Relaxed structures: P-3m1 BaMg2As2(0001) on Fd-3m Si(100)

5 cells of BaMg2As2(0001) on 6 of Si(100), with [1-100] along [011]; the film is strained by +3.1% and −0.8% in the plane and −0.5% along its normal. The learned potential PET-MAD placed the film on the substrate, for up to three pairs of terminations. DFT then relaxed up to 6 Å on each side of the interface, with the rest of the substrate held and the rest of the film rigid, and the same atoms of each slab alone.

The interface (30 As, 15 Ba, 12 H, 30 Mg and 102 Si atoms), relaxed in r2SCAN+rVV10:
189
Lattice="-7.6806 0 0 -3.8403 -11.5209 0 0 0 60.48" pbc="T T F"
H -9.598 -9.861 7.282
H -5.758 -9.861 7.282
H -9.598 -6.021 7.282
H -5.758 -6.021 7.282
H -5.758 -2.181 7.282
H -1.918 -2.181 7.282
H -9.606 -7.83 8.432
H -5.766 -7.83 8.432
H -5.766 -3.99 8.432
H -1.926 -3.99 8.432
H -5.766 -0.15 8.432
H -1.926 -0.15 8.432
Si -9.601 -9.298 8.656
Si -5.761 -9.298 8.656
Si -5.761 -5.457 8.656
Si -1.92 -5.457 8.656
Si -5.761 -1.617 8.656
Si -1.92 -1.617 8.656
Si -7.682 -9.625 9.947
Si -3.842 -9.625 9.947
Si -7.682 -5.785 9.947
Si -3.842 -5.785 9.947
Si -7.682 -1.945 9.947
Si -3.842 -1.945 9.947
Si -7.68 -7.703 11.303
Si -3.84 -7.703 11.303
Si -7.68 -3.863 11.303
Si -3.84 -3.863 11.303
Si -7.68 -0.022 11.303
Si -3.84 -0.022 11.303
Si -9.601 -11.519 12.659
Si -5.761 -11.519 12.659
Si -9.601 -7.679 12.659
Si -5.761 -7.679 12.659
Si -5.761 -3.838 12.659
Si -1.921 -3.838 12.659
Si -9.601 -9.601 14.014
Si -5.76 -9.601 14.014
Si -5.76 -5.76 14.014
Si -1.92 -5.76 14.014
Si -5.76 -1.92 14.014
Si -1.92 -1.92 14.014
Si -7.681 -9.601 15.372
Si -3.84 -9.601 15.372
Si -7.681 -5.76 15.372
Si -3.84 -5.76 15.372
Si -7.681 -1.92 15.372
Si -3.84 -1.92 15.372
Si -7.681 -7.681 16.73
Si -3.84 -7.681 16.73
Si -7.681 -3.84 16.73
Si -3.84 -3.84 16.73
Si -3.84 0 16.73
Si 0 0 16.73
Si -9.601 -7.681 18.087
Si -5.76 -7.681 18.087
Si -5.76 -3.84 18.087
Si -1.92 -3.84 18.087
Si -5.76 0 18.087
Si -1.92 0 18.087
Si -9.601 -9.601 19.445
Si -5.76 -9.601 19.445
Si -5.76 -5.76 19.445
Si -1.92 -5.76 19.445
Si -5.76 -1.92 19.445
Si -1.92 -1.92 19.445
Si -7.681 -9.601 20.803
Si -3.84 -9.601 20.803
Si -7.681 -5.76 20.803
Si -3.84 -5.76 20.803
Si -7.681 -1.92 20.803
Si -3.84 -1.92 20.803
Si -7.681 -7.681 22.161
Si -3.84 -7.681 22.161
Si -7.681 -3.84 22.161
Si -3.84 -3.84 22.161
Si -3.84 0 22.161
Si 0 0 22.161
Si -9.601 -7.681 23.518
Si -5.76 -7.681 23.518
Si -5.76 -3.84 23.518
Si -1.92 -3.84 23.518
Si -5.76 0 23.518
Si -1.92 0 23.518
Si -9.601 -9.601 24.876
Si -5.76 -9.601 24.876
Si -5.76 -5.76 24.876
Si -1.92 -5.76 24.876
Si -5.76 -1.92 24.876
Si -1.92 -1.92 24.876
Si -3.816 -9.603 26.2
Si -7.688 -5.872 26.229
Si -3.837 -5.692 26.227
Si -7.678 -1.991 26.227
Si -3.848 -1.81 26.229
Si -7.707 -9.603 26.327
Si -3.823 -7.65 27.506
Si -7.703 -3.976 27.535
Si -3.864 -3.708 27.535
Si -7.663 -0.035 27.506
Si -7.719 -11.509 27.755
Si -7.718 -7.697 27.754
Si -5.651 -7.678 28.924
Si -5.783 -3.879 28.876
Si -1.943 -3.807 28.875
Si -1.812 -0.01 28.923
Si -9.749 -7.633 29.1
Si -5.91 -0.052 29.102
Si -5.241 -9.605 30.244
Si -5.215 -5.733 30.198
Si -1.375 -1.954 30.198
Si -10.444 -9.602 30.304
Si -2.73 -5.594 30.264
Si -6.572 -2.093 30.264
Mg -6.987 -5.243 32.121
Mg -3.146 -2.446 32.121
Mg -3.773 -7.407 32.221
Mg -7.614 -0.279 32.22
Mg -6.933 -9.605 32.306
As -9.782 -9.604 32.647
As -2.089 -5.125 32.588
As -5.929 -2.563 32.588
As -6.023 -7.338 33.519
As -2.183 -0.35 33.519
Ba -8.652 -7.322 35.061
Ba -4.694 -4.97 35.093
Ba -8.534 -2.719 35.092
Ba -4.812 -0.368 35.06
Ba -4.717 -9.605 35.248
As -7.324 -9.605 37.21
As -3.484 -7.3 37.21
As -7.324 -4.996 37.21
As -3.483 -2.692 37.21
As -7.324 -0.388 37.21
Mg -9.899 -9.605 38.008
Mg -6.058 -7.301 38.008
Mg -2.218 -4.997 38.008
Mg -6.058 -2.693 38.008
Mg -2.218 -0.388 38.008
Mg -7.31 -9.607 39.897
Mg -3.47 -7.303 39.897
Mg -7.31 -4.999 39.897
Mg -3.47 -2.695 39.897
Mg -7.31 -0.39 39.897
As -9.884 -9.606 40.697
As -6.044 -7.302 40.697
As -2.204 -4.998 40.697
As -6.044 -2.694 40.697
As -2.204 -0.39 40.697
Ba -4.764 -9.606 42.797
Ba -8.604 -7.302 42.797
Ba -4.764 -4.998 42.797
Ba -0.924 -2.693 42.797
Ba -4.764 -0.389 42.797
As -7.324 -9.605 44.896
As -3.484 -7.3 44.896
As -7.324 -4.996 44.896
As -3.483 -2.692 44.896
As -7.324 -0.388 44.896
Mg -9.899 -9.605 45.694
Mg -6.058 -7.301 45.694
Mg -2.218 -4.997 45.694
Mg -6.058 -2.693 45.694
Mg -2.218 -0.388 45.694
Mg -7.31 -9.607 47.584
Mg -3.47 -7.303 47.584
Mg -7.31 -4.999 47.584
Mg -3.47 -2.695 47.584
Mg -7.31 -0.39 47.584
As -9.884 -9.606 48.384
As -6.044 -7.302 48.384
As -2.204 -4.998 48.384
As -6.044 -2.694 48.384
As -2.204 -0.39 48.384
Ba -4.777 -9.605 50.47
Ba -8.617 -7.301 50.47
Ba -4.777 -4.997 50.47
Ba -0.936 -2.693 50.47
Ba -4.777 -0.389 50.47
As -7.335 -9.611 52.645
As -3.494 -7.306 52.645
As -7.335 -5.002 52.645
As -3.494 -2.698 52.645
As -7.335 -0.394 52.645
Mg -9.914 -9.607 53.208
Mg -6.073 -7.303 53.208
Mg -2.233 -4.999 53.208
Mg -6.073 -2.695 53.208
Mg -2.233 -0.391 53.208

The strained slab of P-3m1 BaMg2As2(0001) alone (30 As, 15 Ba and 30 Mg atoms), relaxed in r2SCAN+rVV10:
75
Lattice="-7.6806 0 0 -3.8403 -11.5209 0 0 0 34.56" pbc="T T F"
Mg -7.294 -9.608 6.867
Mg -3.454 -7.304 6.867
Mg -7.294 -5 6.867
Mg -3.454 -2.696 6.867
Mg -7.294 -0.391 6.867
As -9.871 -9.609 7.431
As -6.031 -7.305 7.431
As -2.191 -5.001 7.431
As -6.031 -2.697 7.431
As -2.191 -0.393 7.431
Ba -4.744 -9.607 9.607
Ba -8.585 -7.303 9.607
Ba -4.744 -4.998 9.607
Ba -0.904 -2.694 9.607
Ba -4.744 -0.39 9.607
As -7.314 -9.608 11.694
As -3.474 -7.304 11.694
As -7.314 -4.999 11.694
As -3.474 -2.695 11.694
As -7.314 -0.391 11.694
Mg -9.889 -9.608 12.492
Mg -6.048 -7.304 12.492
Mg -2.208 -5 12.492
Mg -6.048 -2.696 12.492
Mg -2.208 -0.392 12.492
Mg -7.301 -9.61 14.382
Mg -3.46 -7.306 14.382
Mg -7.301 -5.002 14.382
Mg -3.46 -2.698 14.382
Mg -7.301 -0.394 14.382
As -9.875 -9.61 15.182
As -6.034 -7.305 15.182
As -2.194 -5.001 15.182
As -6.034 -2.697 15.182
As -2.194 -0.393 15.182
Ba -4.754 -9.609 17.282
Ba -8.594 -7.305 17.282
Ba -4.754 -5.001 17.282
Ba -0.914 -2.697 17.282
Ba -4.754 -0.393 17.282
As -7.314 -9.608 19.381
As -3.474 -7.304 19.381
As -7.314 -4.999 19.381
As -3.474 -2.695 19.381
As -7.314 -0.391 19.381
Mg -9.889 -9.608 20.179
Mg -6.048 -7.304 20.179
Mg -2.208 -5 20.179
Mg -6.048 -2.696 20.179
Mg -2.208 -0.392 20.179
Mg -7.301 -9.61 22.069
Mg -3.46 -7.306 22.069
Mg -7.301 -5.002 22.069
Mg -3.46 -2.698 22.069
Mg -7.301 -0.394 22.069
As -9.875 -9.61 22.868
As -6.034 -7.305 22.868
As -2.194 -5.001 22.868
As -6.034 -2.697 22.868
As -2.194 -0.393 22.868
Ba -4.767 -9.609 24.954
Ba -8.607 -7.305 24.954
Ba -4.767 -5 24.954
Ba -0.927 -2.696 24.954
Ba -4.767 -0.392 24.954
As -7.325 -9.614 27.13
As -3.485 -7.31 27.13
As -7.325 -5.005 27.13
As -3.485 -2.701 27.13
As -7.325 -0.397 27.13
Mg -9.904 -9.611 27.693
Mg -6.063 -7.306 27.693
Mg -2.223 -5.002 27.693
Mg -6.063 -2.698 27.693
Mg -2.223 -0.394 27.693
